Relaxed structures from a DFT study of these cases:
- a parallel bilayer of GaS in AbbA BccB stacking; sites lettered from the bottom, anions in capitals
- a parallel bilayer of GaS midway between AbbA BccB and AbbA CaaC stacking; sites lettered from the bottom, anions in capitals
- a parallel bilayer of GaS in AbbA AbbA stacking; sites lettered from the bottom, anions in capitals
- a parallel bilayer of GaS sliding from AbbA BccB to AbbA CaaC stacking; sites lettered from the bottom, anions in capitals
- a parallel bilayer of GaS with its upper layer shifted 1/6 of the cell's long diagonal from AbbA AbbA stacking; sites lettered from the bottom, anions in capitals
- a parallel bilayer of GaS with its upper layer shifted 5/12 of the cell's long diagonal from AbbA AbbA stacking; sites lettered from the bottom, anions in capitals

They can include metastable forms, forms that only their symmetry keeps from distorting, and reference structures, such as a clean host or a free molecule. Many lattices were held, and may come from another functional.

A free-standing sheet (4 Ga and 4 S atoms), relaxed in r2SCAN+rVV10:
8
Lattice="3.0972 -1.7882 0 3.0972 1.7882 0 0 0 27" pbc="T T F"
S 0 0 7
Ga 2.065 0 8.077
Ga 2.065 0 10.515
S 0 0 11.591
S 0 0 15.409
Ga 2.065 0 16.485
Ga 2.065 0 18.923
S 0 0 20

A free-standing sheet (4 Ga and 4 S atoms), relaxed in r2SCAN+rVV10 with the layers' lateral shift held:
8
Lattice="3.0972 -1.7882 0 3.0972 1.7882 0 0 0 27" pbc="T T F"
S 0.01 0 7.137
Ga 2.075 0 8.214
Ga 2.056 0 10.651
S 6.183 0 11.728
S 1.043 0 15.272
Ga 3.104 0 16.349
Ga 3.088 0 18.786
S 1.023 0 19.863

A free-standing sheet (4 Ga and 4 S atoms), relaxed in r2SCAN+rVV10 with the layers' lateral shift held:
8
Lattice="3.0972 -1.7882 0 3.0972 1.7882 0 0 0 27" pbc="T T F"
S 6.19 0 7.284
Ga 2.06 0 8.361
Ga 2.07 0 10.798
S 0.005 0 11.874
S 2.576 0 15.126
Ga 4.644 0 16.202
Ga 4.649 0 18.639
S 2.584 0 19.716

A free-standing sheet (2 Ga and 2 S atoms), relaxed in r2SCAN+rVV10:
4
Lattice="3.0755 -1.7882 0 3.0755 1.7882 0 0 0 19" pbc="T T F"
S 6.149 0 7.199
Ga 2.053 0 8.281
Ga 2.053 0 10.719
S 6.149 0 11.801

A free-standing sheet (2 Ga and 2 S atoms), relaxed in r2SCAN+rVV10:
4
Lattice="3.1189 -1.7882 0 3.1189 1.7882 0 0 0 19" pbc="T T F"
S 0.002 0 7.21
Ga 2.077 0 8.281
Ga 2.077 0 10.719
S 0.002 0 11.79

A free-standing sheet (4 Ga and 4 S atoms), relaxed in rev-vdW-DF2:
8
Lattice="3.1181 -1.8002 0 3.1181 1.8002 0 0 0 27" pbc="T T F"
S 0 0 6.987
Ga 2.079 0 8.08
Ga 2.079 0 10.533
S 0 0 11.628
S 0 0 15.372
Ga 2.079 0 16.467
Ga 2.079 0 18.92
S 0 0 20.013

A free-standing sheet (4 Ga and 4 S atoms), relaxed in rev-vdW-DF2 with the layers' lateral shift held:
8
Lattice="3.1181 -1.8002 0 3.1181 1.8002 0 0 0 27" pbc="T T F"
S 0.012 0 7.114
Ga 2.09 0 8.207
Ga 2.069 0 10.66
S 6.223 0 11.755
S 1.052 0 15.245
Ga 3.126 0 16.34
Ga 3.108 0 18.793
S 1.029 0 19.886

A free-standing sheet (4 Ga and 4 S atoms), relaxed in rev-vdW-DF2 with the layers' lateral shift held:
8
Lattice="3.1181 -1.8002 0 3.1181 1.8002 0 0 0 27" pbc="T T F"
S 6.23 0 7.262
Ga 2.072 0 8.355
Ga 2.085 0 10.809
S 0.006 0 11.903
S 2.593 0 15.098
Ga 4.675 0 16.191
Ga 4.681 0 18.645
S 2.602 0 19.738

A free-standing sheet (2 Ga and 2 S atoms), relaxed in rev-vdW-DF2:
4
Lattice="3.0962 -1.8002 0 3.0962 1.8002 0 0 0 19" pbc="T T F"
S 6.19 0 7.175
Ga 2.066 0 8.274
Ga 2.066 0 10.726
S 6.19 0 11.825

A free-standing sheet (2 Ga and 2 S atoms), relaxed in rev-vdW-DF2:
4
Lattice="3.1399 -1.8002 0 3.1399 1.8002 0 0 0 19" pbc="T T F"
S 0.002 0 7.186
Ga 2.091 0 8.273
Ga 2.091 0 10.727
S 0.002 0 11.814

A free-standing sheet (4 Ga and 4 S atoms), relaxed in optB86b-vdW:
8
Lattice="3.1107 -1.796 0 3.1107 1.796 0 0 0 27" pbc="T T F"
S 0 0 6.992
Ga 2.074 0 8.088
Ga 2.074 0 10.537
S 0 0 11.635
S 0 0 15.365
Ga 2.074 0 16.463
Ga 2.074 0 18.912
S 0 0 20.008

A free-standing sheet (4 Ga and 4 S atoms), relaxed in optB86b-vdW with the layers' lateral shift held:
8
Lattice="3.1107 -1.796 0 3.1107 1.796 0 0 0 27" pbc="T T F"
S 0.012 0 7.115
Ga 2.086 0 8.211
Ga 2.063 0 10.66
S 6.207 0 11.758
S 1.051 0 15.242
Ga 3.12 0 16.339
Ga 3.099 0 18.789
S 1.026 0 19.885

A free-standing sheet (4 Ga and 4 S atoms), relaxed in optB86b-vdW:
8
Lattice="3.1107 -1.796 0 3.1107 1.796 0 0 0 27" pbc="T T F"
S 0 0 7.302
Ga 2.074 0 8.398
Ga 2.074 0 10.847
S 0 0 11.943
S 2.074 0 15.057
Ga 4.148 0 16.153
Ga 4.148 0 18.602
S 2.074 0 19.698

A free-standing sheet (4 Ga and 4 S atoms), relaxed in optB86b-vdW with the layers' lateral shift held:
8
Lattice="3.1107 -1.796 0 3.1107 1.796 0 0 0 27" pbc="T T F"
S 6.215 0 7.26
Ga 2.067 0 8.356
Ga 2.08 0 10.805
S 0.006 0 11.902
S 2.587 0 15.098
Ga 4.664 0 16.195
Ga 4.67 0 18.644
S 2.596 0 19.74

A free-standing sheet (4 Ga and 4 S atoms), relaxed in optB86b-vdW with the layers' lateral shift held:
8
Lattice="3.1107 -1.796 0 3.1107 1.796 0 0 0 27" pbc="T T F"
S 6.22 0 7.242
Ga 2.072 0 8.338
Ga 2.077 0 10.787
S 0.001 0 11.883
S 3.112 0 15.117
Ga 5.187 0 16.213
Ga 5.183 0 18.662
S 3.109 0 19.758

A free-standing sheet (2 Ga and 2 S atoms), relaxed in optB86b-vdW:
4
Lattice="3.0889 -1.796 0 3.0889 1.796 0 0 0 19" pbc="T T F"
S 6.176 0 7.174
Ga 2.061 0 8.276
Ga 2.061 0 10.724
S 6.176 0 11.826

A free-standing sheet (2 Ga and 2 S atoms), relaxed in optB86b-vdW:
4
Lattice="3.1325 -1.796 0 3.1325 1.796 0 0 0 19" pbc="T T F"
S 0.002 0 7.185
Ga 2.086 0 8.275
Ga 2.086 0 10.725
S 0.002 0 11.815

A free-standing sheet (4 Ga and 4 S atoms), relaxed in LDA:
8
Lattice="3.059 -1.7661 0 3.059 1.7661 0 0 0 27" pbc="T T F"
S 0 0 7.067
Ga 2.039 0 8.149
Ga 2.039 0 10.558
S 0 0 11.642
S 0 0 15.358
Ga 2.039 0 16.442
Ga 2.039 0 18.851
S 0 0 19.933

A free-standing sheet (4 Ga and 4 S atoms), relaxed in LDA with the layers' lateral shift held:
8
Lattice="3.059 -1.7661 0 3.059 1.7661 0 0 0 27" pbc="T T F"
S 0.008 0 7.201
Ga 2.047 0 8.284
Ga 2.033 0 10.693
S 6.109 0 11.777
S 1.028 0 15.223
Ga 3.064 0 16.307
Ga 3.052 0 18.716
S 1.013 0 19.799

A free-standing sheet (4 Ga and 4 S atoms), relaxed in LDA with the layers' lateral shift held:
8
Lattice="3.059 -1.7661 0 3.059 1.7661 0 0 0 27" pbc="T T F"
S 6.112 0 7.379
Ga 2.034 0 8.462
Ga 2.045 0 10.871
S 0.006 0 11.955
S 2.545 0 15.045
Ga 4.587 0 16.129
Ga 4.591 0 18.538
S 2.552 0 19.621

A free-standing sheet (2 Ga and 2 S atoms), relaxed in LDA:
4
Lattice="3.0376 -1.7661 0 3.0376 1.7661 0 0 0 19" pbc="T T F"
S 6.073 0 7.207
Ga 2.027 0 8.296
Ga 2.027 0 10.704
S 6.073 0 11.793

A free-standing sheet (2 Ga and 2 S atoms), relaxed in LDA:
4
Lattice="3.0804 -1.7661 0 3.0804 1.7661 0 0 0 19" pbc="T T F"
S 0.002 0 7.219
Ga 2.051 0 8.295
Ga 2.051 0 10.705
S 0.002 0 11.781

A free-standing sheet (4 Ga and 4 S atoms), relaxed in r2SCAN+rVV10 with the layers' lateral shift held:
8
Lattice="3.0972 -1.7882 0 3.0972 1.7882 0 0 0 27" pbc="T T F"
S 3.097 1.778 7.205
Ga 2.064 -0.011 8.281
Ga 2.066 0.009 10.719
S 3.098 -1.776 11.795
S 3.098 0.435 15.205
Ga 5.163 0.438 16.281
Ga 5.161 0.458 18.719
S 3.097 0.458 19.795
